Relaxed surfaces of RuPt8 (P4/nmm)

Miller indices refer to the conventional cell with roughly a = 2.8 Å, c = 35.4 Å. A slab's termination, or an adsorbate's site, needn't be the most stable one. Unless it was free, the lattice is the bulk crystal's, which may come from another functional.

A (001) slab (16 Pt and 2 Ru atoms), relaxed in RPBE with the first 9 atoms held:
18
Lattice="2.7948 0 0 0 2.7948 0 0 0 48.5013" pbc="T T F"
Pt 2.096 2.096 6.023
Pt 0.699 0.699 7.997
Pt 2.096 2.096 10.017
Pt 0.699 0.699 12.035
Pt 2.096 2.096 14.058
Pt 0.699 0.699 16.082
Pt 2.096 2.096 18.106
Pt 0.699 0.699 20.131
Pt 2.096 2.096 22.156
Pt 0.699 0.699 24.18
Pt 2.096 2.096 26.203
Pt 0.699 0.699 28.222
Pt 2.096 2.096 30.241
Pt 0.699 0.699 32.273
Pt 2.096 2.096 34.335
Ru 0.699 0.699 36.321
Ru 2.096 2.096 38.055
Pt 0.699 0.699 39.972

A (001) slab with H added as an adsorbate (1 H, 80 Pt and 10 Ru atoms), relaxed in RPBE with the first 45 atoms held:
91
Lattice="2.7948 5.5896 0 -5.5896 2.7948 0 0 0 48.5013" pbc="T T F"
Pt -4.891 3.494 6.024
Pt -2.096 3.494 6.024
Pt 0.699 3.494 6.024
Pt -2.096 6.288 6.024
Pt 0.699 6.288 6.024
Ru -3.494 2.096 7.943
Ru -0.699 2.096 7.943
Ru -3.494 4.891 7.943
Ru -0.699 4.891 7.943
Ru 2.096 4.891 7.943
Ru -4.891 3.494 9.679
Ru -2.096 3.494 9.679
Ru 0.699 3.494 9.679
Ru -2.096 6.288 9.679
Ru 0.699 6.288 9.679
Pt -3.494 2.096 11.661
Pt -0.699 2.096 11.661
Pt -3.494 4.891 11.661
Pt -0.699 4.891 11.661
Pt 2.096 4.891 11.661
Pt -4.891 3.494 13.724
Pt -2.096 3.494 13.724
Pt 0.699 3.494 13.724
Pt -2.096 6.288 13.724
Pt 0.699 6.288 13.724
Pt -3.494 2.096 15.761
Pt -0.699 2.096 15.761
Pt -3.494 4.891 15.761
Pt -0.699 4.891 15.761
Pt 2.096 4.891 15.761
Pt -4.891 3.494 17.781
Pt -2.096 3.494 17.781
Pt 0.699 3.494 17.781
Pt -2.096 6.288 17.781
Pt 0.699 6.288 17.781
Pt -3.494 2.096 19.799
Pt -0.699 2.096 19.799
Pt -3.494 4.891 19.799
Pt -0.699 4.891 19.799
Pt 2.096 4.891 19.799
Pt -4.891 3.494 21.822
Pt -2.096 3.494 21.822
Pt 0.699 3.494 21.822
Pt -2.096 6.288 21.822
Pt 0.699 6.288 21.822
Pt -3.494 2.096 23.847
Pt -0.698 2.096 23.847
Pt -3.493 4.891 23.848
Pt -0.699 4.891 23.847
Pt 2.096 4.891 23.848
Pt -4.891 3.494 25.873
Pt -2.096 3.493 25.872
Pt 0.699 3.494 25.873
Pt -2.096 6.287 25.873
Pt 0.698 6.289 25.872
Pt -3.494 2.096 27.898
Pt -0.698 2.096 27.898
Pt -3.493 4.891 27.898
Pt -0.699 4.891 27.899
Pt 2.095 4.891 27.898
Pt -4.891 3.494 29.924
Pt -2.096 3.492 29.926
Pt 0.698 3.495 29.925
Pt -2.096 6.287 29.925
Pt 0.698 6.29 29.926
Pt -3.493 2.096 31.952
Pt -0.7 2.096 31.952
Pt -3.492 4.892 31.951
Pt -0.699 4.891 31.956
Pt 2.094 4.89 31.951
Pt -4.891 3.494 33.969
Pt -2.097 3.495 33.985
Pt 0.695 3.491 33.977
Pt -2.092 6.291 33.977
Pt 0.7 6.287 33.985
Pt -3.498 2.111 36.001
Pt -0.694 2.081 36.001
Pt -3.493 4.9 35.999
Pt -0.699 4.891 36.007
Pt 2.096 4.881 35.999
Pt -4.891 3.494 38.029
Pt -2.103 3.501 38.01
Pt 0.7 3.485 38.022
Pt -2.098 6.297 38.022
Pt 0.706 6.281 38.01
Pt -3.478 2.11 39.987
Pt -0.714 2.082 39.987
Pt -0.699 4.891 39.977
Pt -3.496 4.874 40.064
Pt 2.099 4.908 40.064
H -3.494 6.288 41.101

A (001) slab with H added as an adsorbate (1 H, 80 Pt and 10 Ru atoms), relaxed in RPBE with the first 45 atoms held:
91
Lattice="2.7948 5.5896 0 -5.5896 2.7948 0 0 0 48.5013" pbc="T T F"
Pt -4.891 3.494 6.024
Pt -2.096 3.494 6.024
Pt 0.699 3.494 6.024
Pt -2.096 6.288 6.024
Pt 0.699 6.288 6.024
Ru -3.494 2.096 7.943
Ru -0.699 2.096 7.943
Ru -3.494 4.891 7.943
Ru -0.699 4.891 7.943
Ru 2.096 4.891 7.943
Ru -4.891 3.494 9.679
Ru -2.096 3.494 9.679
Ru 0.699 3.494 9.679
Ru -2.096 6.288 9.679
Ru 0.699 6.288 9.679
Pt -3.494 2.096 11.661
Pt -0.699 2.096 11.661
Pt -3.494 4.891 11.661
Pt -0.699 4.891 11.661
Pt 2.096 4.891 11.661
Pt -4.891 3.494 13.724
Pt -2.096 3.494 13.724
Pt 0.699 3.494 13.724
Pt -2.096 6.288 13.724
Pt 0.699 6.288 13.724
Pt -3.494 2.096 15.761
Pt -0.699 2.096 15.761
Pt -3.494 4.891 15.761
Pt -0.699 4.891 15.761
Pt 2.096 4.891 15.761
Pt -4.891 3.494 17.781
Pt -2.096 3.494 17.781
Pt 0.699 3.494 17.781
Pt -2.096 6.288 17.781
Pt 0.699 6.288 17.781
Pt -3.494 2.096 19.799
Pt -0.699 2.096 19.799
Pt -3.494 4.891 19.799
Pt -0.699 4.891 19.799
Pt 2.096 4.891 19.799
Pt -4.891 3.494 21.822
Pt -2.096 3.494 21.822
Pt 0.699 3.494 21.822
Pt -2.096 6.288 21.822
Pt 0.699 6.288 21.822
Pt -3.494 2.096 23.846
Pt -0.698 2.096 23.846
Pt -3.493 4.891 23.847
Pt -0.699 4.891 23.846
Pt 2.097 4.891 23.846
Pt -4.892 3.494 25.871
Pt -2.096 3.492 25.871
Pt 0.7 3.494 25.871
Pt -2.094 6.287 25.871
Pt 0.699 6.288 25.871
Pt -3.492 2.095 27.897
Pt -0.698 2.095 27.897
Pt -3.492 4.89 27.894
Pt -0.697 4.89 27.897
Pt 2.097 4.891 27.897
Pt -4.89 3.493 29.921
Pt -2.094 3.492 29.92
Pt 0.701 3.494 29.921
Pt -2.093 6.288 29.921
Pt 0.701 6.288 29.928
Pt -3.488 2.097 31.95
Pt -0.694 2.093 31.95
Pt -3.491 4.89 31.943
Pt -0.698 4.893 31.95
Pt 2.097 4.888 31.95
Pt -4.884 3.488 33.971
Pt -2.087 3.497 33.971
Pt 0.697 3.49 33.972
Pt -2.096 6.294 33.972
Pt 0.702 6.288 33.986
Pt -3.48 2.114 36
Pt -0.677 2.087 36
Pt -3.489 4.891 35.997
Pt -0.712 4.9 36
Pt 2.092 4.874 36
Pt -4.871 3.498 38.024
Pt -2.096 3.51 38.024
Pt 0.707 3.478 38.024
Pt -2.108 6.285 38.024
Pt 0.703 6.289 37.999
Pt -3.48 2.111 39.978
Pt -0.682 2.087 39.978
Pt -0.709 4.902 39.977
Pt 2.09 4.878 39.978
Pt -3.493 4.893 40.189
H -3.486 4.891 41.744

A (001) slab with O added as an adsorbate (1 O, 80 Pt and 10 Ru atoms), relaxed in RPBE with the first 45 atoms held:
91
Lattice="2.7948 5.5896 0 -5.5896 2.7948 0 0 0 48.5013" pbc="T T F"
Pt -4.891 3.494 6.024
Pt -2.096 3.494 6.024
Pt 0.699 3.494 6.024
Pt -2.096 6.288 6.024
Pt 0.699 6.288 6.024
Ru -3.494 2.096 7.943
Ru -0.699 2.096 7.943
Ru -3.494 4.891 7.943
Ru -0.699 4.891 7.943
Ru 2.096 4.891 7.943
Ru -4.891 3.494 9.679
Ru -2.096 3.494 9.679
Ru 0.699 3.494 9.679
Ru -2.096 6.288 9.679
Ru 0.699 6.288 9.679
Pt -3.494 2.096 11.661
Pt -0.699 2.096 11.661
Pt -3.494 4.891 11.661
Pt -0.699 4.891 11.661
Pt 2.096 4.891 11.661
Pt -4.891 3.494 13.724
Pt -2.096 3.494 13.724
Pt 0.699 3.494 13.724
Pt -2.096 6.288 13.724
Pt 0.699 6.288 13.724
Pt -3.494 2.096 15.761
Pt -0.699 2.096 15.761
Pt -3.494 4.891 15.761
Pt -0.699 4.891 15.761
Pt 2.096 4.891 15.761
Pt -4.891 3.494 17.781
Pt -2.096 3.494 17.781
Pt 0.699 3.494 17.781
Pt -2.096 6.288 17.781
Pt 0.699 6.288 17.781
Pt -3.494 2.096 19.799
Pt -0.699 2.096 19.799
Pt -3.494 4.891 19.799
Pt -0.699 4.891 19.799
Pt 2.096 4.891 19.799
Pt -4.891 3.494 21.822
Pt -2.096 3.494 21.822
Pt 0.699 3.494 21.822
Pt -2.096 6.288 21.822
Pt 0.699 6.288 21.822
Pt -3.494 2.096 23.846
Pt -0.699 2.096 23.847
Pt -3.494 4.891 23.847
Pt -0.699 4.891 23.846
Pt 2.096 4.891 23.846
Pt -4.892 3.493 25.871
Pt -2.097 3.494 25.87
Pt 0.698 3.494 25.871
Pt -2.097 6.289 25.871
Pt 0.697 6.288 25.871
Pt -3.495 2.096 27.895
Pt -0.7 2.096 27.895
Pt -3.495 4.891 27.895
Pt -0.7 4.891 27.895
Pt 2.094 4.891 27.897
Pt -4.893 3.493 29.92
Pt -2.099 3.494 29.919
Pt 0.696 3.494 29.92
Pt -2.099 6.289 29.922
Pt 0.697 6.288 29.922
Pt -3.494 2.093 31.946
Pt -0.7 2.098 31.944
Pt -3.499 4.891 31.944
Pt -0.704 4.895 31.946
Pt 2.093 4.891 31.949
Pt -4.888 3.49 33.97
Pt -2.1 3.494 33.965
Pt 0.687 3.497 33.97
Pt -2.105 6.286 33.976
Pt 0.7 6.292 33.976
Pt -3.482 2.092 35.998
Pt -0.698 2.106 35.997
Pt -3.505 4.881 35.997
Pt -0.721 4.895 35.998
Pt 2.091 4.891 35.986
Pt -4.876 3.502 38
Pt 0.672 3.483 37.998
Pt -2.127 6.27 38
Pt 0.718 6.305 38
Pt -2.103 3.492 38.07
Pt 2.09 4.89 39.92
Pt -3.51 2.055 39.981
Pt -0.695 4.928 39.98
Pt -0.79 2.101 40.12
Pt -3.417 4.882 40.121
O 0.691 2.101 41.379

A (001) slab with O added as an adsorbate (1 O, 80 Pt and 10 Ru atoms), relaxed in RPBE with the first 45 atoms held:
91
Lattice="2.7948 5.5896 0 -5.5896 2.7948 0 0 0 48.5013" pbc="T T F"
Pt -3.494 2.096 6.023
Pt -0.699 2.096 6.023
Pt -3.494 4.891 6.023
Pt -0.699 4.891 6.023
Pt 2.096 4.891 6.023
Pt -4.891 3.494 7.997
Pt -2.096 3.494 7.997
Pt 0.699 3.494 7.997
Pt -2.096 6.288 7.997
Pt 0.699 6.288 7.997
Pt -3.494 2.096 10.017
Pt -0.699 2.096 10.017
Pt -3.494 4.891 10.017
Pt -0.699 4.891 10.017
Pt 2.096 4.891 10.017
Pt -4.891 3.494 12.035
Pt -2.096 3.494 12.035
Pt 0.699 3.494 12.035
Pt -2.096 6.288 12.035
Pt 0.699 6.288 12.035
Pt -3.494 2.096 14.058
Pt -0.699 2.096 14.058
Pt -3.494 4.891 14.058
Pt -0.699 4.891 14.058
Pt 2.096 4.891 14.058
Pt -4.891 3.494 16.082
Pt -2.096 3.494 16.082
Pt 0.699 3.494 16.082
Pt -2.096 6.288 16.082
Pt 0.699 6.288 16.082
Pt -3.494 2.096 18.106
Pt -0.699 2.096 18.106
Pt -3.494 4.891 18.106
Pt -0.699 4.891 18.106
Pt 2.096 4.891 18.106
Pt -4.891 3.494 20.131
Pt -2.096 3.494 20.131
Pt 0.699 3.494 20.131
Pt -2.096 6.288 20.131
Pt 0.699 6.288 20.131
Pt -3.494 2.096 22.156
Pt -0.699 2.096 22.156
Pt -3.494 4.891 22.156
Pt -0.699 4.891 22.156
Pt 2.096 4.891 22.156
Pt -4.891 3.494 24.18
Pt -2.096 3.494 24.179
Pt 0.699 3.494 24.18
Pt -2.096 6.288 24.18
Pt 0.698 6.288 24.179
Pt -3.493 2.096 26.202
Pt -0.699 2.096 26.202
Pt -3.494 4.891 26.202
Pt -0.699 4.891 26.204
Pt 2.096 4.891 26.202
Pt -4.891 3.494 28.222
Pt -2.097 3.494 28.224
Pt 0.698 3.493 28.224
Pt -2.096 6.288 28.224
Pt 0.699 6.288 28.224
Pt -3.494 2.098 30.243
Pt -0.698 2.095 30.243
Pt -3.494 4.894 30.244
Pt -0.699 4.891 30.245
Pt 2.096 4.888 30.244
Pt -4.891 3.494 32.276
Pt -2.099 3.494 32.276
Pt 0.696 3.493 32.281
Pt -2.093 6.289 32.281
Pt 0.701 6.287 32.276
Pt -3.495 2.1 34.338
Pt -0.697 2.093 34.338
Pt -3.495 4.894 34.346
Pt -0.699 4.891 34.341
Pt 2.097 4.887 34.346
Ru -4.891 3.494 36.332
Ru -2.095 3.472 36.319
Ru 0.691 3.499 36.328
Ru -2.088 6.283 36.328
Ru 0.697 6.31 36.319
Ru -3.515 2.104 38.047
Ru -0.678 2.088 38.047
Ru -3.457 4.846 38.064
Ru -0.699 4.891 38.079
Ru 2.06 4.936 38.064
Pt -4.891 3.494 39.972
Pt 0.724 3.482 39.963
Pt -2.121 6.299 39.963
Pt -2.079 3.592 40.078
Pt 0.682 6.19 40.078
O -2.096 2.096 41.351
